Relaxed crystal structures

CsTh3As4 (R-3m), relaxed in r2SCAN:
{"group": "R-3m", "cell": {"a": 4.333, "c": 46.551}, "sites": [["Cs", "3a", 0, 0, 0], ["Th", "3b", 0, 0, 0.5], ["Th", "6c", 0, 0, 0.2432], ["As", "6c", 0, 0, 0.13], ["As", "6c", 0, 0, 0.392]]}

CsTh3Sb4 (R-3m), relaxed in r2SCAN:
{"group": "R-3m", "cell": {"a": 4.58, "c": 49.491}, "sites": [["Cs", "3a", 0, 0, 0], ["Th", "3b", 0, 0, 0.5], ["Th", "6c", 0, 0, 0.2429], ["Sb", "6c", 0, 0, 0.1297], ["Sb", "6c", 0, 0, 0.3906]]}

CsTh2ZrAs4 (R-3m), relaxed in r2SCAN:
{"group": "R-3m", "cell": {"a": 4.209, "c": 45.787}, "sites": [["Cs", "3a", 0, 0, 0], ["Zr", "3b", 0, 0, 0.5], ["Th", "6c", 0, 0, 0.2399], ["As", "6c", 0, 0, 0.1344], ["As", "6c", 0, 0, 0.393]]}
